Relaxed point defects in CaPd2Al3 (P6/mmm)

Each is one defect in a periodic cell, named by the atoms that it adds and removes. Nearby atoms may have rearranged, and its site needn't be the most stable one. Unless it was free, the lattice is the bulk crystal's, which may come from another functional.

One Ca vacancy (Al27Ca8Pd18), relaxed in r2SCAN:
53
Lattice="0 9.4514 0 8.1851 -4.7257 0 0 0 -12.4955" pbc="T T T"
Al 4.093 -2.363 -10.42
Al 6.815 -2.352 -10.44
Al 2.741 0 -10.44
Al 1.37 2.374 -10.44
Al 4.093 2.363 -10.42
Al 6.815 2.352 -10.44
Al 0 4.726 -10.42
Al 5.444 4.726 -10.44
Al 1.37 7.078 -10.44
Pd 5.465 -3.155 -8.349
Pd 2.721 -1.571 -8.349
Ca 0 0 -8.324
Ca 5.457 0 -8.325
Pd 2.721 1.571 -8.349
Pd 0 3.141 -8.349
Pd 5.465 3.155 -8.349
Ca 2.728 4.726 -8.325
Pd 0 6.31 -8.349
Al 4.093 -2.363 -6.248
Al 6.824 -2.368 -6.248
Al 2.723 0 -6.248
Al 1.361 2.358 -6.248
Al 4.093 2.363 -6.248
Al 6.824 2.368 -6.248
Al 0 4.726 -6.248
Al 5.462 4.726 -6.248
Al 1.361 7.093 -6.248
Ca 0 0 -4.171
Ca 5.457 0 -4.17
Ca 2.728 4.726 -4.17
Pd 5.465 -3.155 -4.147
Pd 2.721 -1.571 -4.147
Pd 2.721 1.571 -4.147
Pd 0 3.141 -4.147
Pd 5.465 3.155 -4.147
Pd 0 6.31 -4.147
Al 4.093 -2.363 -2.076
Al 6.815 -2.352 -2.055
Al 2.741 0 -2.055
Al 1.37 2.374 -2.055
Al 4.093 2.363 -2.076
Al 6.815 2.352 -2.055
Al 0 4.726 -2.076
Al 5.444 4.726 -2.055
Al 1.37 7.078 -2.055
Pd 5.458 -3.151 0
Pd 2.727 -1.574 0
Ca 5.457 0 0
Pd 2.727 1.574 0
Pd 0 3.149 0
Pd 5.458 3.151 0
Ca 2.728 4.726 0
Pd 0 6.303 0

One Pd vacancy (Al27Ca9Pd17), relaxed in r2SCAN:
53
Lattice="0 9.4514 0 8.1851 -4.7257 0 0 0 -12.4955" pbc="T T T"
Al 4.103 -2.357 -10.418
Al 6.83 -2.357 -10.432
Al 2.718 0.006 -10.418
Al 1.355 2.368 -10.432
Al 4.082 2.369 -10.418
Al 6.821 2.351 -10.418
Al 0 4.715 -10.432
Al 5.467 4.731 -10.418
Al 1.365 7.077 -10.418
Pd 2.728 -1.575 -8.345
Ca 0 0.01 -8.348
Ca 5.466 -0.005 -8.348
Pd 2.733 1.572 -8.334
Pd 0 3.15 -8.305
Pd 5.457 3.15 -8.345
Ca 2.719 4.72 -8.348
Pd 0 6.307 -8.334
Pd 5.452 6.298 -8.334
Al 6.814 -2.367 -6.248
Al 2.742 -0.003 -6.248
Al 1.371 2.359 -6.248
Al 4.102 2.353 -6.248
Al 6.825 2.376 -6.248
Al 0 4.733 -6.248
Al 5.443 4.722 -6.248
Al 1.36 7.102 -6.248
Al 4.083 7.079 -6.248
Pd 2.728 -1.575 -4.151
Pd 2.733 1.572 -4.162
Pd 0 3.15 -4.191
Pd 5.457 3.15 -4.151
Pd 0 6.307 -4.162
Pd 5.452 6.298 -4.162
Ca 0 0.01 -4.147
Ca 5.466 -0.005 -4.147
Ca 2.719 4.72 -4.147
Al 4.103 -2.357 -2.078
Al 6.83 -2.357 -2.064
Al 2.718 0.006 -2.078
Al 1.355 2.368 -2.064
Al 4.082 2.369 -2.078
Al 6.821 2.351 -2.078
Al 0 4.715 -2.064
Al 5.467 4.731 -2.078
Al 1.365 7.077 -2.078
Pd 2.728 -1.575 0
Ca 5.512 -0.032 0
Ca 0 0.063 0
Pd 2.763 1.555 0
Pd 5.457 3.15 0
Ca 2.674 4.694 0
Pd 0 6.341 0
Pd 5.422 6.281 0

One Al vacancy (Al26Ca9Pd18), relaxed in r2SCAN:
53
Lattice="0 9.4514 0 8.1851 -4.7257 0 0 0 -12.4955" pbc="T T T"
Pd 0.029 3.137 -12.491
Pd 5.428 3.137 -12.491
Pd 0.029 6.314 -12.491
Pd 5.428 6.314 -12.491
Al 6.821 -2.363 -10.413
Al 4.066 -2.324 -10.413
Al 8.157 0 -10.413
Al 1.39 2.324 -10.413
Al 4.066 2.324 -10.413
Al 6.821 2.363 -10.413
Al 5.485 4.726 -10.413
Al 1.39 7.128 -10.413
Ca 0.003 0 -8.319
Ca 5.454 0 -8.319
Pd 2.728 1.62 -8.323
Pd 0.029 3.137 -8.335
Pd 5.428 3.137 -8.335
Ca 2.728 4.726 -8.31
Pd 0.029 6.314 -8.335
Pd 5.428 6.314 -8.335
Pd 2.728 7.831 -8.323
Al 6.821 -2.363 -6.257
Al 2.728 0 -6.29
Al 8.171 0 -6.257
Al 6.821 2.363 -6.257
Al 5.471 4.726 -6.257
Al 4.096 -2.357 -6.239
Al 1.361 2.357 -6.239
Al 4.096 2.357 -6.239
Al 1.361 7.095 -6.239
Pd 5.461 -3.151 -4.165
Pd 8.181 -1.575 -4.165
Pd 2.728 -1.547 -4.165
Ca 5.462 0 -4.165
Pd 2.728 1.547 -4.165
Pd 8.181 1.575 -4.165
Pd 5.461 3.151 -4.165
Ca 2.728 4.726 -4.165
Ca 8.18 4.726 -4.165
Al 4.096 -2.357 -2.092
Al 6.821 -2.363 -2.074
Al 8.171 0 -2.074
Al 1.361 2.357 -2.092
Al 4.096 2.357 -2.092
Al 6.821 2.363 -2.074
Al 5.471 4.726 -2.074
Al 1.361 7.095 -2.092
Al 2.728 0 -2.04
Ca 0.003 0 -0.012
Ca 5.454 0 -0.012
Pd 2.728 1.62 -0.007
Ca 2.728 4.726 -0.02
Pd 2.728 7.831 -0.007
